Relaxed crystal structures

Sc2Hf2CN3 (R-3m), relaxed in r2SCAN:
{"group": "R-3m", "cell": {"a": 6.429, "c": 15.759}, "sites": [["Sc", "3a", 0, 0, 0], ["Sc", "9e", 0.5, 0, 0], ["Hf", "3b", 0, 0, 0.5], ["Hf", "9d", 0.5, 0, 0.5], ["C", "6c", 0, 0, 0.2483], ["N", "18h", 0.4996, 0.5004, 0.2477]]}

Sc2Th2CN3 (R-3m), relaxed in r2SCAN:
{"group": "R-3m", "cell": {"a": 7.003, "c": 16.924}, "sites": [["Sc", "3a", 0, 0, 0], ["Sc", "9e", 0.5, 0, 0], ["Th", "3b", 0, 0, 0.5], ["Th", "9d", 0.5, 0, 0.5], ["C", "6c", 0, 0, 0.2564], ["N", "18h", 0.4999, 0.5001, 0.2558]]}

Sc3ThZrCN4 (C2/m), relaxed in r2SCAN:
{"group": "C2/m", "cell": {"a": 24.042, "b": 3.315, "c": 6.657, "beta": 97.21}, "sites": [["C", "2a", 0, 0, 0], ["C", "2c", 0, 0, 0.5], ["Zr", "4i", 0.5007, 0, 0.2508], ["Sc", "4i", 0.0943, 0, 0.0364], ["Sc", "4i", 0.0948, 0, 0.5488], ["N", "4i", 0.5966, 0, 0.2938], ["N", "4i", 0.5971, 0, 0.7939], ["Th", "4i", 0.6966, 0, 0.3322], ["Sc", "4i", 0.6876, 0, 0.8389], ["N", "4i", 0.1947, 0, 0.6104], ["N", "4i", 0.1922, 0, 0.0694]]}

LaSc3TaCN4 (C2/m), relaxed in r2SCAN:
{"group": "C2/m", "cell": {"a": 24.771, "b": 3.23, "c": 6.472, "beta": 93.94}, "sites": [["C", "2a", 0, 0, 0], ["C", "2c", 0, 0, 0.5], ["Ta", "4i", 0.4994, 0, 0.2509], ["Sc", "4i", 0.0911, 0, 0.0326], ["Sc", "4i", 0.0914, 0, 0.5159], ["N", "4i", 0.5885, 0, 0.274], ["N", "4i", 0.5872, 0, 0.7712], ["La", "4i", 0.7028, 0, 0.2966], ["Sc", "4i", 0.6722, 0, 0.7976], ["N", "4i", 0.1849, 0, 0.576], ["N", "4i", 0.1792, 0, 0.025]]}

Sc3ThHfCN4 (C2/m), relaxed in r2SCAN:
{"group": "C2/m", "cell": {"a": 23.997, "b": 3.302, "c": 6.632, "beta": 97.12}, "sites": [["C", "2a", 0, 0, 0], ["C", "2c", 0, 0, 0.5], ["Hf", "4i", 0.5006, 0, 0.2509], ["Sc", "4i", 0.0938, 0, 0.0364], ["Sc", "4i", 0.0943, 0, 0.5474], ["N", "4i", 0.5955, 0, 0.2928], ["N", "4i", 0.5957, 0, 0.7927], ["Th", "4i", 0.6965, 0, 0.3316], ["Sc", "4i", 0.6867, 0, 0.8375], ["N", "4i", 0.1942, 0, 0.6098], ["N", "4i", 0.1913, 0, 0.0677]]}

Sc3ThTiCN4 (C2/m), relaxed in r2SCAN:
{"group": "C2/m", "cell": {"a": 24.026, "b": 3.249, "c": 6.525, "beta": 96.27}, "sites": [["C", "2a", 0, 0, 0], ["C", "2c", 0, 0, 0.5], ["Ti", "4i", 0.5001, 0, 0.2505], ["Sc", "4i", 0.0904, 0, 0.0346], ["Sc", "4i", 0.0904, 0, 0.5375], ["N", "4i", 0.5928, 0, 0.288], ["N", "4i", 0.5916, 0, 0.7854], ["Th", "4i", 0.6959, 0, 0.3232], ["Sc", "4i", 0.6811, 0, 0.8264], ["N", "4i", 0.194, 0, 0.6031], ["N", "4i", 0.1871, 0, 0.0568]]}

Sc5Th2Zr3C3N7 (Cm), relaxed in r2SCAN:
{"group": "Cm", "cell": {"a": 24.345, "b": 3.321, "c": 6.663, "beta": 96.72}, "sites": [["C", "2a", 0, 0, 0], ["C", "2a", -0.0004, 0, 0.5026], ["Zr", "2a", 0.4999, 0, 0.2535], ["Zr", "2a", 0.4995, 0, 0.7486], ["Zr", "2a", 0.0939, 0, 0.0424], ["Sc", "2a", 0.9069, 0, 0.9655], ["Sc", "2a", 0.0951, 0, 0.5441], ["Sc", "2a", 0.9064, 0, 0.4571], ["C", "2a", 0.5973, 0, 0.2879], ["N", "2a", 0.4042, 0, 0.71], ["N", "2a", 0.5973, 0, 0.7936], ["N", "2a", 0.404, 0, 0.2103], ["Th", "2a", 0.6993, 0, 0.3313], ["Th", "2a", 0.3049, 0, 0.6745], ["Sc", "2a", 0.6868, 0, 0.8351], ["Sc", "2a", 0.3161, 0, 0.1681], ["N", "2a", 0.1976, 0, 0.611], ["N", "2a", 0.8076, 0, 0.3968], ["N", "2a", 0.1919, 0, 0.0659], ["N", "2a", 0.8112, 0, 0.9371]]}

Sc5Th2Zr3C4N6 (Cm), relaxed in r2SCAN:
{"group": "Cm", "cell": {"a": 24.473, "b": 3.331, "c": 6.68, "beta": 96.73}, "sites": [["C", "2a", 0, 0, 0], ["C", "2a", -0.0009, 0, 0.4993], ["Zr", "2a", 0.5006, 0, 0.2525], ["Zr", "2a", 0.5, 0, 0.7476], ["Zr", "2a", 0.0948, 0, 0.0376], ["Sc", "2a", 0.9077, 0, 0.9653], ["Sc", "2a", 0.0957, 0, 0.5441], ["Sc", "2a", 0.9071, 0, 0.4555], ["C", "2a", 0.5976, 0, 0.2886], ["N", "2a", 0.4045, 0, 0.7088], ["C", "2a", 0.598, 0, 0.7941], ["N", "2a", 0.4041, 0, 0.2092], ["Th", "2a", 0.6992, 0, 0.3321], ["Th", "2a", 0.3059, 0, 0.6735], ["Sc", "2a", 0.6898, 0, 0.8379], ["Sc", "2a", 0.3163, 0, 0.1666], ["N", "2a", 0.2021, 0, 0.6105], ["N", "2a", 0.8083, 0, 0.3962], ["N", "2a", 0.1959, 0, 0.0718], ["N", "2a", 0.8125, 0, 0.9354]]}

Sc5Th2Zr3C2N8 (Cm), relaxed in r2SCAN:
{"group": "Cm", "cell": {"a": 24.04, "b": 3.317, "c": 6.666, "beta": 97.23}, "sites": [["C", "2a", 0, 0, 0], ["C", "2a", -0.0002, 0, 0.4997], ["Zr", "2a", 0.4996, 0, 0.2519], ["Zr", "2a", 0.4986, 0, 0.7468], ["Zr", "2a", 0.0937, 0, 0.0377], ["Sc", "2a", 0.9056, 0, 0.9634], ["Sc", "2a", 0.0951, 0, 0.5487], ["Sc", "2a", 0.9049, 0, 0.4503], ["N", "2a", 0.5963, 0, 0.2896], ["N", "2a", 0.4035, 0, 0.7061], ["N", "2a", 0.5973, 0, 0.7969], ["N", "2a", 0.4026, 0, 0.2057], ["Th", "2a", 0.6982, 0, 0.3362], ["Th", "2a", 0.3039, 0, 0.6679], ["Sc", "2a", 0.6896, 0, 0.8412], ["Sc", "2a", 0.3122, 0, 0.1605], ["N", "2a", 0.1948, 0, 0.6121], ["N", "2a", 0.8053, 0, 0.3888], ["N", "2a", 0.1926, 0, 0.0709], ["N", "2a", 0.8068, 0, 0.9301]]}

La2Sc5Zr3C2N8 (Cm), relaxed in r2SCAN:
{"group": "Cm", "cell": {"a": 24.759, "b": 3.296, "c": 6.636, "beta": 95.86}, "sites": [["C", "2a", 0, 0, 0], ["C", "2a", -0.0002, 0, 0.5001], ["Zr", "2a", 0.4976, 0, 0.2516], ["Zr", "2a", 0.4986, 0, 0.7476], ["Zr", "2a", 0.0926, 0, 0.0408], ["Sc", "2a", 0.9059, 0, 0.9593], ["Sc", "2a", 0.0937, 0, 0.5329], ["Sc", "2a", 0.9054, 0, 0.4681], ["N", "2a", 0.5937, 0, 0.2813], ["N", "2a", 0.4067, 0, 0.7136], ["N", "2a", 0.5929, 0, 0.7884], ["N", "2a", 0.4074, 0, 0.2169], ["La", "2a", 0.7013, 0, 0.3207], ["La", "2a", 0.301, 0, 0.6826], ["Sc", "2a", 0.6789, 0, 0.8198], ["Sc", "2a", 0.3221, 0, 0.179], ["N", "2a", 0.1873, 0, 0.5998], ["N", "2a", 0.8115, 0, 0.3983], ["N", "2a", 0.1813, 0, 0.0466], ["N", "2a", 0.8174, 0, 0.9529]]}

Sc3ThZrCN4 (P21/m), relaxed in r2SCAN:
{"group": "P2_1/m", "cell": {"a": 24.049, "b": 3.314, "c": 6.655, "beta": 97.17}, "sites": [["Zr", "2e", 0.0495, 0.25, 0.1473], ["Zr", "2e", 0.0489, 0.25, 0.647], ["C", "2e", 0.05, 0.75, 0.3978], ["C", "2e", 0.0498, 0.75, 0.8971], ["Sc", "2e", 0.144, 0.75, 0.4453], ["Sc", "2e", 0.1436, 0.75, 0.9342], ["N", "2e", 0.147, 0.25, 0.1913], ["N", "2e", 0.1472, 0.25, 0.6912], ["Th", "2e", 0.2464, 0.25, 0.2293], ["Sc", "2e", 0.2371, 0.25, 0.7358], ["N", "2e", 0.2447, 0.75, 0.508], ["N", "2e", 0.2424, 0.75, 0.9669], ["Th", "2e", 0.3528, 0.75, 0.5649], ["Sc", "2e", 0.3621, 0.75, 0.0589], ["N", "2e", 0.356, 0.25, 0.2874], ["N", "2e", 0.3585, 0.25, 0.8285], ["Sc", "2e", 0.4552, 0.25, 0.8592], ["Sc", "2e", 0.4549, 0.25, 0.3503], ["N", "2e", 0.4539, 0.75, 0.6049], ["N", "2e", 0.4533, 0.75, 0.1034]]}

Sc3ThZrCN4 (Cm), relaxed in r2SCAN:
{"group": "Cm", "cell": {"a": 11.057, "b": 3.328, "c": 8.252, "beta": 119.96}, "sites": [["Th", "2a", 0, 0, 0], ["Zr", "2a", 0.1887, 0, 0.776], ["Sc", "2a", 0.3956, 0, 0.5855], ["Sc", "2a", 0.6037, 0, 0.4042], ["Sc", "2a", 0.8098, 0, 0.2121], ["C", "2a", 0.6063, 0, 0.8807], ["N", "2a", 0.3983, 0, 0.119], ["N", "2a", 0.2068, 0, 0.3102], ["N", "2a", 0.792, 0, 0.6801], ["N", "2a", 0.0023, 0, 0.4962]]}
